Relaxed structures from a DFT study of the reaction H2(g) + Cl* → H* + HCl(g) (exchange with a surface group; the two bonds swap partners) at a surface Si atom that is rebonded to a step on Cl-covered Si(001)-2×1 with rebonded SB steps

They can include metastable forms and reference structures, such as a clean host or a free molecule. Learned potentials proposed many of the starting structures, and made any amorphous part.

A slab (Cl28H66Si204), relaxed in r2SCAN+rVV10 with the first 128 atoms held:
298
Lattice="15.3748 0 0 0 30.7495 0 0 0 25" pbc="T T F"
H 1.922 0.789 6
H 5.766 0.789 6
H 9.609 0.789 6
H 13.453 0.789 6
H 1.922 3.055 6
H 5.766 3.055 6
H 9.609 3.055 6
H 13.453 3.055 6
H 1.922 4.633 6
H 5.766 4.633 6
H 9.609 4.633 6
H 13.453 4.633 6
H 1.922 6.899 6
H 5.766 6.899 6
H 9.609 6.899 6
H 13.453 6.899 6
H 1.922 8.476 6
H 5.766 8.476 6
H 9.609 8.476 6
H 13.453 8.476 6
H 1.922 10.742 6
H 5.766 10.742 6
H 9.609 10.742 6
H 13.453 10.742 6
H 1.922 12.32 6
H 5.766 12.32 6
H 9.609 12.32 6
H 13.453 12.32 6
H 1.922 14.586 6
H 5.766 14.586 6
H 9.609 14.586 6
H 13.453 14.586 6
H 1.922 16.164 6
H 5.766 16.164 6
H 9.609 16.164 6
H 13.453 16.164 6
H 1.922 18.43 6
H 5.766 18.43 6
H 9.609 18.43 6
H 13.453 18.43 6
H 1.922 20.007 6
H 5.766 20.007 6
H 9.609 20.007 6
H 13.453 20.007 6
H 1.922 22.273 6
H 5.766 22.273 6
H 9.609 22.273 6
H 13.453 22.273 6
H 1.922 23.851 6
H 5.766 23.851 6
H 9.609 23.851 6
H 13.453 23.851 6
H 1.922 26.117 6
H 5.766 26.117 6
H 9.609 26.117 6
H 13.453 26.117 6
H 1.922 27.695 6
H 5.766 27.695 6
H 9.609 27.695 6
H 13.453 27.695 6
H 1.922 29.961 6
H 5.766 29.961 6
H 9.609 29.961 6
H 13.453 29.961 6
Si 1.922 1.922 6.968
Si 5.766 1.922 6.968
Si 9.609 1.922 6.968
Si 13.453 1.922 6.968
Si 1.922 5.766 6.968
Si 5.766 5.766 6.968
Si 9.609 5.766 6.968
Si 13.453 5.766 6.968
Si 1.922 9.609 6.968
Si 5.766 9.609 6.968
Si 9.609 9.609 6.968
Si 13.453 9.609 6.968
Si 1.922 13.453 6.968
Si 5.766 13.453 6.968
Si 9.609 13.453 6.968
Si 13.453 13.453 6.968
Si 1.922 17.297 6.968
Si 5.766 17.297 6.968
Si 9.609 17.297 6.968
Si 13.453 17.297 6.968
Si 1.922 21.14 6.968
Si 5.766 21.14 6.968
Si 9.609 21.14 6.968
Si 13.453 21.14 6.968
Si 1.922 24.984 6.968
Si 5.766 24.984 6.968
Si 9.609 24.984 6.968
Si 13.453 24.984 6.968
Si 1.922 28.828 6.968
Si 5.766 28.828 6.968
Si 9.609 28.828 6.968
Si 13.453 28.828 6.968
Si 0 1.922 8.327
Si 3.844 1.922 8.327
Si 7.687 1.922 8.327
Si 11.531 1.922 8.327
Si 0 5.766 8.327
Si 3.844 5.766 8.327
Si 7.687 5.766 8.327
Si 11.531 5.766 8.327
Si 0 9.609 8.327
Si 3.844 9.609 8.327
Si 7.687 9.609 8.327
Si 11.531 9.609 8.327
Si 0 13.453 8.327
Si 3.844 13.453 8.327
Si 7.687 13.453 8.327
Si 11.531 13.453 8.327
Si 0 17.297 8.327
Si 3.844 17.297 8.327
Si 7.687 17.297 8.327
Si 11.531 17.297 8.327
Si 0 21.14 8.327
Si 3.844 21.14 8.327
Si 7.687 21.14 8.327
Si 11.531 21.14 8.327
Si 0 24.984 8.327
Si 3.844 24.984 8.327
Si 7.687 24.984 8.327
Si 11.531 24.984 8.327
Si 0 28.828 8.327
Si 3.844 28.828 8.327
Si 7.687 28.828 8.327
Si 11.531 28.828 8.327
Si 0 3.844 9.632
Si 3.844 3.844 9.632
Si 7.687 3.844 9.632
Si 11.531 3.844 9.632
Si 3.861 11.528 9.619
Si 7.671 11.528 9.619
Si 11.547 11.528 9.619
Si 15.359 11.528 9.619
Si 3.86 26.909 9.619
Si 7.671 26.909 9.619
Si 11.547 26.909 9.619
Si 15.358 26.909 9.619
Si 3.869 15.381 9.67
Si 7.662 15.381 9.67
Si 11.555 15.381 9.67
Si 15.351 15.381 9.67
Si 3.876 19.219 9.708
Si 7.655 19.219 9.708
Si 11.564 19.219 9.708
Si 15.342 19.219 9.708
Si 3.868 23.056 9.669
Si 7.663 23.056 9.669
Si 11.555 23.056 9.669
Si 15.35 23.056 9.669
Si 3.846 7.719 9.789
Si 7.686 7.719 9.788
Si 11.533 7.719 9.788
Si 15.373 7.719 9.788
Si 3.846 30.718 9.789
Si 7.686 30.718 9.789
Si 11.533 30.718 9.789
Si 15.373 30.718 9.789
Si 1.922 11.517 10.885
Si 9.609 11.517 10.885
Si 1.922 26.921 10.885
Si 9.609 26.921 10.885
Si 1.922 3.844 10.953
Si 5.766 3.843 10.954
Si 9.609 3.843 10.953
Si 13.453 3.844 10.954
Si 5.766 11.588 10.959
Si 13.453 11.587 10.957
Si 1.923 15.388 10.955
Si 9.609 15.388 10.955
Si 1.922 19.219 11.002
Si 9.61 19.219 11.002
Si 1.922 23.048 10.954
Si 9.609 23.048 10.954
Si 5.766 26.85 10.957
Si 13.453 26.85 10.957
Si 5.766 15.425 11.075
Si 13.453 15.43 11.071
Si 5.766 23.008 11.071
Si 13.453 23.008 11.071
Si 1.921 7.766 11.223
Si 5.766 7.783 11.234
Si 9.61 7.766 11.223
Si 13.453 7.784 11.234
Si 5.765 19.218 11.167
Si 13.453 19.219 11.167
Si 1.922 30.67 11.224
Si 5.766 30.653 11.234
Si 9.609 30.67 11.224
Si 13.453 30.653 11.234
Si 1.925 13.418 12.19
Si 9.606 13.418 12.19
Si 1.922 25.019 12.186
Si 9.609 25.019 12.186
Si 13.453 13.475 12.341
Si 1.921 17.277 12.307
Si 9.61 17.277 12.307
Si 1.922 21.161 12.308
Si 9.609 21.161 12.308
Si 5.766 24.962 12.342
Si 13.453 24.962 12.342
Si 1.922 1.991 12.424
Si 5.766 1.985 12.422
Si 9.609 1.991 12.424
Si 13.453 1.986 12.423
Si 1.922 5.696 12.424
Si 5.765 5.701 12.423
Si 9.609 5.696 12.424
Si 13.453 5.702 12.422
Si 5.766 13.472 12.351
Si 1.92 9.845 12.52
Si 9.611 9.845 12.52
Si 5.766 9.872 12.545
Si 13.453 9.874 12.547
Si 5.766 17.274 12.546
Si 13.453 17.275 12.546
Si 5.765 21.162 12.547
Si 13.453 21.163 12.547
Si 1.922 28.591 12.524
Si 5.766 28.563 12.547
Si 9.609 28.591 12.524
Si 13.453 28.563 12.547
Si -0.001 2.63 13.632
Si 3.845 2.63 13.632
Si 7.686 2.63 13.632
Si 11.532 2.63 13.632
Si -0.001 5.057 13.632
Si 3.845 5.056 13.632
Si 7.686 5.057 13.632
Si 11.533 5.057 13.632
Si 0.052 13.131 13.582
Si 3.791 13.128 13.593
Si 7.74 13.128 13.593
Si 11.48 13.132 13.582
Si 0.052 25.306 13.583
Si 3.792 25.306 13.582
Si 7.739 25.305 13.583
Si 11.479 25.306 13.583
Si 0.019 10.628 13.734
Si 3.822 10.62 13.733
Si 7.709 10.62 13.733
Si 11.512 10.628 13.734
Si 0.019 27.809 13.735
Si 3.825 27.809 13.735
Si 7.707 27.809 13.735
Si 11.512 27.809 13.735
Si 0.104 17.181 13.8
Si 3.739 17.182 13.799
Si 7.793 17.181 13.799
Si 11.427 17.181 13.8
Si 0.104 21.257 13.801
Si 3.739 21.257 13.8
Si 7.792 21.257 13.8
Si 11.427 21.257 13.801
Si 0.698 15.067 14.903
Si 3.138 15.071 14.905
Si 8.393 15.071 14.905
Si 10.833 15.067 14.903
Si 0.702 23.371 14.904
Si 3.142 23.372 14.904
Si 8.389 23.371 14.904
Si 10.829 23.371 14.904
Si 0.706 19.219 14.977
Si 3.138 19.219 14.977
Si 8.393 19.219 14.977
Si 10.825 19.219 14.977
Cl 0 1.915 15.565
Cl 3.844 1.913 15.564
Cl 7.687 1.915 15.565
Cl 11.531 1.913 15.564
Cl 0 5.773 15.565
Cl 3.844 5.769 15.566
Cl 7.688 5.771 15.565
Cl 11.532 5.773 15.565
Cl 0.018 9.936 15.679
Cl 3.815 9.895 15.667
Cl 7.717 9.894 15.666
Cl 11.514 9.935 15.679
Cl 0.018 28.502 15.679
Cl 3.826 28.502 15.679
Cl 7.705 28.501 15.679
Cl 11.513 28.502 15.679
H 5.757 12.151 16.266
H 5.775 12.892 16.351
Cl 0.037 15.092 16.856
Cl 3.785 15.129 16.864
Cl 7.746 15.129 16.863
Cl 11.494 15.092 16.856
Cl 0.035 19.218 16.927
Cl 3.809 19.221 16.927
Cl 7.722 19.219 16.927
Cl 11.496 19.218 16.927
Cl 0.043 23.346 16.858
Cl 3.802 23.346 16.857
Cl 7.73 23.346 16.858
Cl 11.488 23.346 16.858

A slab (Cl28H66Si204), relaxed in r2SCAN+rVV10 with the first 128 atoms held:
298
Lattice="15.3748 0 0 0 30.7495 0 0 0 25" pbc="T T F"
H 1.922 0.789 6
H 5.766 0.789 6
H 9.609 0.789 6
H 13.453 0.789 6
H 1.922 3.055 6
H 5.766 3.055 6
H 9.609 3.055 6
H 13.453 3.055 6
H 1.922 4.633 6
H 5.766 4.633 6
H 9.609 4.633 6
H 13.453 4.633 6
H 1.922 6.899 6
H 5.766 6.899 6
H 9.609 6.899 6
H 13.453 6.899 6
H 1.922 8.476 6
H 5.766 8.476 6
H 9.609 8.476 6
H 13.453 8.476 6
H 1.922 10.742 6
H 5.766 10.742 6
H 9.609 10.742 6
H 13.453 10.742 6
H 1.922 12.32 6
H 5.766 12.32 6
H 9.609 12.32 6
H 13.453 12.32 6
H 1.922 14.586 6
H 5.766 14.586 6
H 9.609 14.586 6
H 13.453 14.586 6
H 1.922 16.164 6
H 5.766 16.164 6
H 9.609 16.164 6
H 13.453 16.164 6
H 1.922 18.43 6
H 5.766 18.43 6
H 9.609 18.43 6
H 13.453 18.43 6
H 1.922 20.007 6
H 5.766 20.007 6
H 9.609 20.007 6
H 13.453 20.007 6
H 1.922 22.273 6
H 5.766 22.273 6
H 9.609 22.273 6
H 13.453 22.273 6
H 1.922 23.851 6
H 5.766 23.851 6
H 9.609 23.851 6
H 13.453 23.851 6
H 1.922 26.117 6
H 5.766 26.117 6
H 9.609 26.117 6
H 13.453 26.117 6
H 1.922 27.695 6
H 5.766 27.695 6
H 9.609 27.695 6
H 13.453 27.695 6
H 1.922 29.961 6
H 5.766 29.961 6
H 9.609 29.961 6
H 13.453 29.961 6
Si 1.922 1.922 6.968
Si 5.766 1.922 6.968
Si 9.609 1.922 6.968
Si 13.453 1.922 6.968
Si 1.922 5.766 6.968
Si 5.766 5.766 6.968
Si 9.609 5.766 6.968
Si 13.453 5.766 6.968
Si 1.922 9.609 6.968
Si 5.766 9.609 6.968
Si 9.609 9.609 6.968
Si 13.453 9.609 6.968
Si 1.922 13.453 6.968
Si 5.766 13.453 6.968
Si 9.609 13.453 6.968
Si 13.453 13.453 6.968
Si 1.922 17.297 6.968
Si 5.766 17.297 6.968
Si 9.609 17.297 6.968
Si 13.453 17.297 6.968
Si 1.922 21.14 6.968
Si 5.766 21.14 6.968
Si 9.609 21.14 6.968
Si 13.453 21.14 6.968
Si 1.922 24.984 6.968
Si 5.766 24.984 6.968
Si 9.609 24.984 6.968
Si 13.453 24.984 6.968
Si 1.922 28.828 6.968
Si 5.766 28.828 6.968
Si 9.609 28.828 6.968
Si 13.453 28.828 6.968
Si 0 1.922 8.327
Si 3.844 1.922 8.327
Si 7.687 1.922 8.327
Si 11.531 1.922 8.327
Si 0 5.766 8.327
Si 3.844 5.766 8.327
Si 7.687 5.766 8.327
Si 11.531 5.766 8.327
Si 0 9.609 8.327
Si 3.844 9.609 8.327
Si 7.687 9.609 8.327
Si 11.531 9.609 8.327
Si 0 13.453 8.327
Si 3.844 13.453 8.327
Si 7.687 13.453 8.327
Si 11.531 13.453 8.327
Si 0 17.297 8.327
Si 3.844 17.297 8.327
Si 7.687 17.297 8.327
Si 11.531 17.297 8.327
Si 0 21.14 8.327
Si 3.844 21.14 8.327
Si 7.687 21.14 8.327
Si 11.531 21.14 8.327
Si 0 24.984 8.327
Si 3.844 24.984 8.327
Si 7.687 24.984 8.327
Si 11.531 24.984 8.327
Si 0 28.828 8.327
Si 3.844 28.828 8.327
Si 7.687 28.828 8.327
Si 11.531 28.828 8.327
Si 0 3.844 9.633
Si 3.844 3.844 9.633
Si 7.687 3.844 9.633
Si 11.531 3.844 9.633
Si 3.86 11.528 9.618
Si 7.672 11.529 9.619
Si 11.547 11.529 9.619
Si 15.359 11.529 9.618
Si 3.86 26.909 9.619
Si 7.671 26.909 9.619
Si 11.547 26.909 9.619
Si 15.359 26.909 9.619
Si 3.869 15.381 9.67
Si 7.664 15.38 9.67
Si 11.555 15.38 9.67
Si 15.35 15.381 9.67
Si 3.876 19.219 9.708
Si 7.655 19.219 9.708
Si 11.564 19.219 9.708
Si 15.343 19.218 9.708
Si 3.868 23.056 9.669
Si 7.663 23.056 9.669
Si 11.556 23.056 9.669
Si 15.35 23.056 9.669
Si -0.002 7.719 9.788
Si 3.845 7.719 9.789
Si 7.685 7.719 9.788
Si 11.533 7.719 9.788
Si 3.846 30.717 9.789
Si 7.685 30.717 9.789
Si 11.533 30.717 9.789
Si 15.373 30.717 9.789
Si 1.922 11.516 10.884
Si 9.61 11.518 10.887
Si 1.922 26.921 10.885
Si 9.609 26.921 10.885
Si 1.922 3.844 10.953
Si 5.766 3.843 10.954
Si 9.609 3.844 10.953
Si 13.453 3.844 10.954
Si 5.766 11.588 10.957
Si 13.453 11.589 10.957
Si 1.922 15.389 10.954
Si 9.61 15.386 10.957
Si 1.922 19.218 11.003
Si 9.609 19.22 11
Si 1.922 23.047 10.954
Si 9.609 23.048 10.953
Si 5.766 26.85 10.957
Si 13.453 26.85 10.957
Si 5.766 15.428 11.072
Si 13.452 15.428 11.073
Si 5.765 23.008 11.071
Si 13.453 23.007 11.071
Si 1.922 7.766 11.224
Si 5.765 7.783 11.233
Si 9.609 7.766 11.224
Si 13.453 7.783 11.233
Si 5.765 19.219 11.167
Si 13.453 19.218 11.167
Si 1.922 30.67 11.225
Si 5.765 30.653 11.234
Si 9.609 30.67 11.224
Si 13.453 30.653 11.234
Si 1.922 13.418 12.185
Si 9.61 13.416 12.196
Si 1.922 25.019 12.186
Si 9.609 25.019 12.186
Si 5.767 13.474 12.344
Si 13.449 13.474 12.345
Si 1.922 17.276 12.309
Si 9.609 17.278 12.305
Si 1.922 21.161 12.309
Si 9.609 21.161 12.308
Si 5.765 24.962 12.341
Si 13.453 24.962 12.341
Si 1.922 1.991 12.425
Si 5.765 1.985 12.423
Si 9.609 1.991 12.424
Si 13.453 1.985 12.423
Si 1.922 5.696 12.425
Si 5.766 5.701 12.423
Si 9.609 5.696 12.425
Si 13.453 5.702 12.423
Si 1.922 9.845 12.523
Si 9.61 9.844 12.521
Si 5.763 9.873 12.543
Si 13.455 9.873 12.542
Si 5.765 17.275 12.546
Si 13.453 17.275 12.546
Si 5.765 21.162 12.547
Si 13.453 21.162 12.547
Si 1.922 28.591 12.524
Si 5.766 28.563 12.547
Si 9.609 28.591 12.524
Si 13.453 28.563 12.547
Si -0.001 2.63 13.633
Si 3.845 2.63 13.633
Si 7.686 2.63 13.632
Si 11.533 2.629 13.632
Si -0.001 5.057 13.633
Si 3.845 5.057 13.633
Si 7.686 5.056 13.633
Si 11.532 5.056 13.633
Si 0.051 13.131 13.582
Si 3.791 13.131 13.582
Si 7.738 13.13 13.593
Si 11.48 13.127 13.596
Si 0.052 25.305 13.583
Si 3.792 25.305 13.583
Si 7.739 25.305 13.583
Si 11.479 25.305 13.583
Si 0.019 10.628 13.734
Si 3.824 10.628 13.734
Si 7.705 10.621 13.732
Si 11.515 10.617 13.734
Si 0.019 27.808 13.735
Si 3.824 27.809 13.735
Si 7.707 27.808 13.735
Si 11.512 27.809 13.735
Si 0.104 17.18 13.801
Si 3.74 17.18 13.801
Si 7.793 17.183 13.797
Si 11.425 17.183 13.797
Si 0.104 21.256 13.801
Si 3.739 21.256 13.801
Si 7.792 21.257 13.8
Si 11.427 21.257 13.8
Si 0.701 15.065 14.904
Si 3.142 15.065 14.904
Si 8.386 15.073 14.908
Si 10.829 15.073 14.907
Si 0.701 23.371 14.904
Si 3.142 23.371 14.904
Si 8.389 23.371 14.904
Si 10.83 23.371 14.904
Si 0.706 19.218 14.978
Si 3.138 19.218 14.978
Si 8.393 19.219 14.977
Si 10.825 19.219 14.977
Cl 0 1.916 15.566
Cl 3.844 1.916 15.566
Cl 7.687 1.915 15.565
Cl 11.531 1.912 15.564
Cl 0 5.772 15.566
Cl 3.845 5.773 15.565
Cl 7.687 5.769 15.566
Cl 11.531 5.766 15.567
Cl 0.018 9.936 15.679
Cl 3.827 9.937 15.679
Cl 7.693 9.894 15.665
Cl 11.533 9.874 15.659
Cl 0.018 28.5 15.68
Cl 3.826 28.5 15.68
Cl 7.705 28.5 15.68
Cl 11.513 28.5 15.68
H 9.516 12.082 16.531
H 9.777 12.694 16.867
Cl 0.042 15.089 16.858
Cl 3.8 15.089 16.858
Cl 7.712 15.146 16.856
Cl 11.5 15.14 16.858
Cl 0.035 19.218 16.928
Cl 3.809 19.217 16.928
Cl 7.722 19.22 16.927
Cl 11.496 19.22 16.927
Cl 0.043 23.346 16.858
Cl 3.801 23.346 16.858
Cl 7.73 23.346 16.858
Cl 11.488 23.346 16.858
